Relaxed structures: F-43m CdSe(110) on R-3m RbHoSe2(10-14)

3 cells of CdSe(110) on 2 of RbHoSe2(10-14), with [1-10] along [1-210]; the film is strained by +1.0% and −3.4% in the plane and +0.9% along its normal. The learned potential PET-MAD placed the film on the substrate, for up to three pairs of terminations. DFT then relaxed up to 6 Å on each side of the interface, with the rest of the substrate held and the rest of the film rigid, and the same atoms of each slab alone.

The interface (33 Cd, 12 Ho, 12 Rb and 57 Se atoms), relaxed in r2SCAN+rVV10:
114
Lattice="4.1762 0 0 0 18.5086 0 0 0 53.76" pbc="T T F"
Se 0.002 2.468 6.641
Rb 2.094 8.978 6.63
Se 0.002 11.722 6.641
Rb 2.094 18.232 6.63
Ho 2.086 4.283 7.127
Se 0 6.285 7.09
Ho 2.086 13.538 7.127
Se 0 15.54 7.09
Se 2.087 4.351 9.887
Se 2.087 13.605 9.887
Rb 0.001 1.654 9.956
Ho 4.174 6.362 9.973
Rb 0.001 10.908 9.956
Ho 4.174 15.616 9.973
Se 2.087 8.289 10.182
Se 2.087 17.543 10.182
Se 0 6.275 12.884
Se 0 15.529 12.884
Rb 2.088 3.6 13.104
Ho 2.088 8.228 13.104
Rb 2.088 12.855 13.104
Ho 2.088 17.482 13.104
Se 0 0.926 13.324
Se 0 10.18 13.324
Se 2.088 8.159 15.971
Se 2.088 17.414 15.971
Ho 0 0.858 16.191
Rb 0 5.485 16.191
Ho 0 10.112 16.191
Rb 0 14.739 16.191
Se 2.088 2.811 16.411
Se 2.088 12.065 16.411
Se 0.002 0.771 19.01
Se 0.002 10.065 19.086
Ho 2.09 2.677 19.223
Rb 2.091 7.3 19.343
Ho 2.091 12.012 19.327
Rb 2.089 16.714 19.27
Se 0.003 4.674 19.478
Se 0.003 13.935 19.58
Se 2.094 2.479 21.969
Ho 0.005 4.336 22.284
Rb 0.007 9 22.253
Se 2.094 12.097 22.437
Ho 0.007 14.123 22.438
Se 2.095 16.099 22.452
Se 2.094 6.24 22.818
Rb 0.006 0.229 23.138
Se 0.007 3.312 25.054
Cd 2.098 11.073 25.126
Cd 2.095 4.949 25.198
Cd 2.097 16.23 25.196
Se 0.01 9.532 25.287
Se 0.009 14.68 25.287
Se 2.099 18.377 26.887
Cd 0.011 1.589 27.087
Cd 0.011 7.898 27.282
Se 2.099 6.301 27.412
Se 2.099 12.289 27.491
Cd 0.011 13.78 27.767
Cd 2.1 17.183 29.318
Se 0.013 2.964 29.369
Cd 2.101 4.624 29.461
Se 0.015 9.213 29.556
Cd 2.103 10.735 29.556
Se 0.012 15.595 29.594
Cd 0.013 1.564 31.652
Se 2.101 6.138 31.651
Cd 0.013 7.734 31.652
Se 2.101 12.307 31.651
Cd 0.013 13.903 31.652
Se 2.101 18.477 31.651
Se 0.013 3.053 33.83
Cd 2.101 4.649 33.831
Se 0.013 9.223 33.83
Cd 2.101 10.818 33.831
Se 0.013 15.392 33.83
Cd 2.101 16.988 33.831
Cd 0.013 1.564 36.009
Se 2.101 6.138 36.008
Cd 0.013 7.734 36.009
Se 2.101 12.307 36.008
Cd 0.013 13.903 36.009
Se 2.101 18.477 36.008
Se 0.013 3.053 38.187
Cd 2.101 4.649 38.188
Se 0.013 9.223 38.187
Cd 2.101 10.818 38.188
Se 0.013 15.392 38.187
Cd 2.101 16.988 38.188
Cd 0.013 1.564 40.367
Se 2.101 6.138 40.366
Cd 0.013 7.734 40.367
Se 2.101 12.307 40.366
Cd 0.013 13.903 40.367
Se 2.101 18.477 40.366
Cd 2.106 4.603 42.486
Cd 2.106 10.773 42.486
Cd 2.106 16.942 42.486
Se 0.016 3.002 42.584
Se 0.016 9.172 42.584
Se 0.016 15.341 42.584
Se 2.107 6.13 44.647
Se 2.107 12.299 44.647
Se 2.107 18.469 44.647
Cd 0.021 1.56 44.85
Cd 0.021 7.73 44.85
Cd 0.021 13.899 44.85
Cd 2.108 4.176 46.324
Cd 2.108 10.345 46.324
Cd 2.108 16.515 46.324
Se 0.02 2.893 47.093
Se 0.02 9.063 47.093
Se 0.02 15.232 47.093

The strained slab of F-43m CdSe(110) alone (33 Cd and 33 Se atoms), relaxed in r2SCAN+rVV10:
66
Lattice="4.1762 0 0 0 18.5086 0 0 0 35.84" pbc="T T F"
Se 0.02 2.905 6.836
Se 0.02 9.074 6.836
Se 0.02 15.243 6.837
Cd 2.107 4.187 7.605
Cd 2.108 10.356 7.605
Cd 2.107 16.524 7.605
Cd 0.02 1.572 9.079
Cd 0.021 7.741 9.078
Cd 0.02 13.91 9.079
Se 2.107 6.142 9.283
Se 2.107 12.311 9.283
Se 2.107 18.481 9.282
Se 0.017 3.015 11.344
Se 0.017 9.184 11.344
Se 0.017 15.354 11.345
Cd 2.106 4.615 11.442
Cd 2.106 10.784 11.442
Cd 2.106 16.954 11.442
Cd 0.013 1.577 13.563
Se 2.101 6.151 13.562
Cd 0.013 7.747 13.563
Se 2.101 12.32 13.562
Cd 0.013 13.916 13.563
Se 2.101 18.49 13.562
Se 0.013 3.066 15.741
Cd 2.101 4.662 15.742
Se 0.013 9.236 15.741
Cd 2.101 10.832 15.742
Se 0.013 15.405 15.741
Cd 2.101 17.001 15.742
Cd 0.013 1.577 17.92
Se 2.101 6.151 17.919
Cd 0.013 7.747 17.92
Se 2.101 12.32 17.919
Cd 0.013 13.916 17.92
Se 2.101 18.49 17.919
Se 0.013 3.066 20.098
Cd 2.101 4.662 20.099
Se 0.013 9.236 20.098
Cd 2.101 10.832 20.099
Se 0.013 15.405 20.098
Cd 2.101 17.001 20.099
Cd 0.013 1.577 22.278
Se 2.101 6.151 22.277
Cd 0.013 7.747 22.278
Se 2.101 12.32 22.277
Cd 0.013 13.916 22.278
Se 2.101 18.49 22.277
Cd 2.106 4.616 24.397
Cd 2.106 10.786 24.397
Cd 2.106 16.955 24.397
Se 0.016 3.015 24.495
Se 0.016 9.185 24.495
Se 0.016 15.355 24.495
Se 2.107 6.143 26.558
Se 2.107 12.312 26.558
Se 2.107 18.482 26.558
Cd 0.021 1.573 26.761
Cd 0.021 7.743 26.761
Cd 0.021 13.912 26.761
Cd 2.108 4.189 28.235
Cd 2.108 10.358 28.235
Cd 2.108 16.528 28.235
Se 0.02 2.907 29.004
Se 0.02 9.076 29.004
Se 0.02 15.246 29.004
